Relaxed surfaces of YSiAsO6 (P312)

Miller indices refer to the conventional cell with roughly a = 4.8 Å, c = 4.9 Å. A slab's termination, or an adsorbate's site, needn't be the most stable one. Unless it was free, the lattice is the bulk crystal's, which may come from another functional.

A (10-11) slab (4 As, 24 O, 4 Si and 4 Y atoms), relaxed in r2SCAN with the first 15 atoms held:
36
Lattice="4.7629 0 0 2.3814 6.4051 0 0 0 26.8567" pbc="T T F"
O 2.98 6.376 10.952
Si 2.381 4.738 11.335
O 1.514 3.2 11.599
Y 2.381 1.093 11.861
O 5.678 5.408 12.102
As 4.763 3.852 12.387
O 4.164 2.18 12.812
O 3.249 4.74 12.895
O 1.467 1.212 13.961
O 5.362 3.719 14.108
Si 4.763 2.082 14.491
O 3.895 0.544 14.755
Y 2.381 4.841 15.017
O 3.296 2.752 15.257
As 2.381 1.196 15.542
O 3.78 0.168 7.718
O 2.939 2.595 7.807
Si 2.48 1.123 8.382
O 3.922 5.95 8.388
Y 4.553 3.713 8.683
O 0.901 1.702 8.943
As 4.768 0.086 9.173
O 1.802 4.815 9.65
O 3.283 1.021 9.884
O 3.852 3.863 10.815
O 4.11 5.969 16.045
O 0.86 2.097 16.072
O 6.167 4.954 17.039
O 2.967 1.104 17.303
Si 4.738 5.876 17.726
O 3.887 4.287 17.975
Y 4.889 2.212 18.129
O 0.886 0.051 18.524
As 2.264 4.877 18.571
O 1.824 3.328 19.162
O 5.673 5.83 19.2

A (2-1-12) slab (6 As, 36 O, 6 Si and 6 Y atoms), relaxed in r2SCAN:
54
Lattice="6.8335 0 0 0 8.2495 0 0 0 26.1003" pbc="T T F"
O 1.563 4.158 7.805
O 3.47 2.473 8.522
O 3.458 5.715 8.541
Y 4.984 4.203 8.929
As 1.842 2.841 8.955
Si 1.896 5.402 8.98
O 0.018 2.582 9.106
O 0.077 5.626 9.078
O 6.394 0.021 9.318
O 1.832 6.802 10.015
O 1.78 1.407 10.053
O 2.092 4.143 10.165
Y 3.598 8.243 10.344
Si 0.012 1.344 10.378
As 0.025 6.903 10.368
O 5.13 1.592 10.813
O 5.1 6.629 10.846
O 5.015 4.155 11.117
O 0.324 0.03 11.523
O 0.21 2.526 11.783
O 0.184 5.71 11.819
As 5.285 2.739 12.229
Si 5.294 5.511 12.223
Y 1.728 4.124 12.402
O 3.499 2.61 12.611
O 3.533 5.605 12.578
O 3.244 0.024 12.709
O 5.637 4.149 13.391
O 5.349 1.48 13.523
O 5.383 6.735 13.489
Y 0.32 8.249 13.698
Si 3.588 1.386 13.877
As 3.597 6.864 13.871
O 1.864 1.586 14.281
O 1.838 6.651 14.317
O 1.724 4.155 14.577
O 3.867 0.03 14.983
O 3.782 2.504 15.255
O 3.752 5.717 15.287
As 2.023 2.778 15.733
Si 2.036 5.469 15.722
Y 5.284 4.118 15.756
O 6.789 0.018 15.935
O 0.269 5.532 16.047
O 0.216 2.678 16.085
O 2.488 4.146 16.782
O 1.972 1.501 17.022
O 2.03 6.707 16.994
Si 0.152 1.277 17.12
As 0.207 6.966 17.145
Y 3.897 0.078 17.171
O 5.424 1.59 17.559
O 5.412 6.598 17.578
O 0.485 0.033 18.296

A (11-22) slab (6 As, 36 O, 6 Si and 6 Y atoms), relaxed in r2SCAN:
54
Lattice="6.8335 0 0 0 8.2495 0 0 0 24.3819" pbc="T T F"
O 2.569 4.151 7.452
O 0.385 1.604 7.809
O 3.091 1.719 7.885
O 3.098 6.459 7.868
O 0.456 6.606 7.867
As 1.617 2.717 8.105
Y 4.966 4.171 8.076
Si 1.611 5.505 8.132
O 0.415 4.143 8.222
O 4.551 0.038 9.278
Y 0.003 8.159 9.319
O 4.748 2.624 9.535
Si 3.426 1.39 9.565
O 4.814 5.642 9.591
As 3.419 6.882 9.563
O 2.272 0.03 9.831
O 2.048 2.613 9.809
O 2.028 5.596 9.784
O 6.242 4.16 11.096
O 6.408 6.701 11.239
O 3.737 1.542 11.319
O 6.438 1.535 11.268
As 5.109 2.76 11.363
Si 5.101 5.501 11.37
O 3.762 6.696 11.356
Y 1.686 4.136 11.479
O 3.957 4.158 11.595
O 1.023 0.034 12.787
Y 3.294 0.012 12.903
Si 6.712 1.376 13.012
O 1.217 2.571 13.026
As 6.704 6.884 13.019
O 5.405 2.577 13.143
O 1.242 5.666 13.063
O 5.375 5.659 13.114
O 5.571 0.035 13.286
O 2.951 1.471 14.598
O 2.708 4.155 14.551
O 2.931 6.738 14.573
O 0.166 1.517 14.791
As 1.561 2.757 14.819
Si 1.553 5.515 14.817
O 0.232 6.749 14.847
Y 4.977 4.034 15.063
O 0.428 4.163 15.104
O 4.565 0.018 16.16
Si 3.368 1.38 16.25
Y 0.013 0.046 16.305
As 3.363 6.842 16.277
O 1.882 2.334 16.514
O 4.524 2.482 16.515
O 1.889 5.843 16.497
O 4.595 5.728 16.573
O 2.41 0.027 16.93

A (20-21) slab (6 As, 36 O, 6 Si and 6 Y atoms), relaxed in r2SCAN with the first 20 atoms held:
54
Lattice="4.7629 0 0 2.3814 10.633 0 0 0 26.5296" pbc="T T F"
O 3.296 0.992 11.276
O 6.277 9.368 11.452
O 5.362 6.092 11.792
As 4.763 10.224 12.01
O 0.868 0.59 12.232
Y 2.381 7.433 12.327
O 1.467 3.654 12.396
Si 4.763 4.641 12.644
O 4.164 8.753 12.912
O 3.296 5.509 13.177
O 3.895 3.251 13.353
O 5.362 10.608 13.693
As 2.381 4.108 13.911
O 5.63 5.106 14.133
Y 4.763 1.316 14.228
O 6.23 8.17 14.297
Si 4.763 9.158 14.545
O 1.782 2.637 14.813
O 3.296 10.025 15.078
O 3.895 7.768 15.254
O 1.089 0.338 7.384
O 2.872 7.593 7.911
O 3.516 2.196 8.16
As 4.693 1.053 8.337
Y 4.367 8.942 8.524
O 3.773 5.305 8.672
Si 2.455 6.405 8.968
O 6.412 10.281 9.155
O 5.641 7.17 9.329
O 1.529 4.946 9.464
O 0.67 1.521 9.88
As 4.767 5.725 10.071
Y 2.465 3.008 10.326
O 3.276 6.844 10.403
O 3.815 9.761 10.489
Si 4.743 0.103 10.801
O 4.185 4.238 10.996
O 2.991 4.469 15.604
As 2.401 8.631 15.756
O 5.661 9.645 16.033
O 3.852 1.96 16.131
Si 2.407 3.04 16.482
Y 4.507 5.78 16.591
O 1.689 7.222 16.727
O 0.96 3.85 17.095
O 1.591 1.615 17.214
O 3.117 9.093 17.433
As 4.739 2.375 17.605
O 3.388 3.508 17.866
Y 5.137 10.261 18.086
Si 2.407 7.744 18.208
O 3.531 6.636 18.39
O 4.296 1.126 18.683
O 6.038 8.481 19.061
